Relaxed crystal structures

Ba2Ga3Ge (Fmmm), relaxed in r2SCAN:
{"group": "Fmmm", "cell": {"a": 8.754, "b": 10.258, "c": 15.136}, "sites": [["Ba", "8f", 0.25, 0.25, 0.25], ["Ba", "8h", 0, 0.24, 0], ["Ga", "8i", 0, 0, 0.3347], ["Ga", "16n", 0.2467, 0, 0.4171], ["Ge", "8i", 0, 0, 0.1674]]}

Ba2Ga3Sn (Fmmm), relaxed in r2SCAN:
{"group": "Fmmm", "cell": {"a": 9.021, "b": 10.358, "c": 15.627}, "sites": [["Ba", "8f", 0.25, 0.25, 0.25], ["Ba", "8h", 0, 0.241, 0], ["Ga", "8i", 0, 0, 0.3414], ["Ga", "16n", 0.2388, 0, 0.4204], ["Sn", "8i", 0, 0, 0.168]]}

Th2ZnGa3 (Fmmm), relaxed in r2SCAN:
{"group": "Fmmm", "cell": {"a": 8.533, "b": 8.489, "c": 14.714}, "sites": [["Th", "8f", 0.25, 0.25, 0.25], ["Th", "8g", 0.2474, 0, 0], ["Zn", "8i", 0, 0, 0.3336], ["Ga", "8i", 0, 0, 0.168], ["Ga", "16m", 0, 0.2472, 0.4161]]}

Sm2ZnGa3 (Fmmm), relaxed in r2SCAN:
{"group": "Fmmm", "cell": {"a": 8.319, "b": 8.499, "c": 14.704}, "sites": [["Sm", "8f", 0.25, 0.25, 0.25], ["Sm", "8g", 0.2479, 0, 0], ["Zn", "8i", 0, 0, 0.3335], ["Ga", "8i", 0, 0, 0.1675], ["Ga", "16m", 0, 0.2485, 0.4163]]}

Ba2ZnSn3 (Fmmm), relaxed in r2SCAN:
{"group": "Fmmm", "cell": {"a": 9.495, "b": 10.308, "c": 16.458}, "sites": [["Ba", "8f", 0.25, 0.25, 0.25], ["Ba", "8h", 0, 0.2378, 0], ["Zn", "8i", 0, 0, 0.3324], ["Sn", "8i", 0, 0, 0.1732], ["Sn", "16n", 0.2348, 0, 0.4131]]}

Ba2ZnGe3 (Fmmm), relaxed in r2SCAN:
{"group": "Fmmm", "cell": {"a": 8.655, "b": 10.136, "c": 15}, "sites": [["Ba", "8f", 0.25, 0.25, 0.25], ["Ba", "8h", 0, 0.2387, 0], ["Zn", "8i", 0, 0, 0.3343], ["Ge", "8i", 0, 0, 0.1691], ["Ge", "16n", 0.2443, 0, 0.4158]]}

BaGaSi (P-6m2), relaxed in r2SCAN:
{"group": "P-6m2", "cell": {"a": 4.234, "c": 5.164}, "sites": [["Ba", "1a", 0, 0, 0], ["Ga", "1d", "1/3", "2/3", 0.5], ["Si", "1f", "2/3", "1/3", 0.5]]}

BaGaGe (P-6m2), relaxed in r2SCAN:
{"group": "P-6m2", "cell": {"a": 4.322, "c": 5.136}, "sites": [["Ba", "1a", 0, 0, 0], ["Ga", "1d", "1/3", "2/3", 0.5], ["Ge", "1f", "2/3", "1/3", 0.5]]}

Th2ZnGa3 (Fmmm), relaxed in PBEsol:
{"group": "Fmmm", "cell": {"a": 8.342, "b": 8.452, "c": 14.644}, "sites": [["Th", "8f", 0.25, 0.25, 0.25], ["Th", "8g", 0.2481, 0, 0], ["Zn", "8i", 0, 0, 0.3336], ["Ga", "8i", 0, 0, 0.1679], ["Ga", "16m", 0, 0.2475, 0.4161]]}
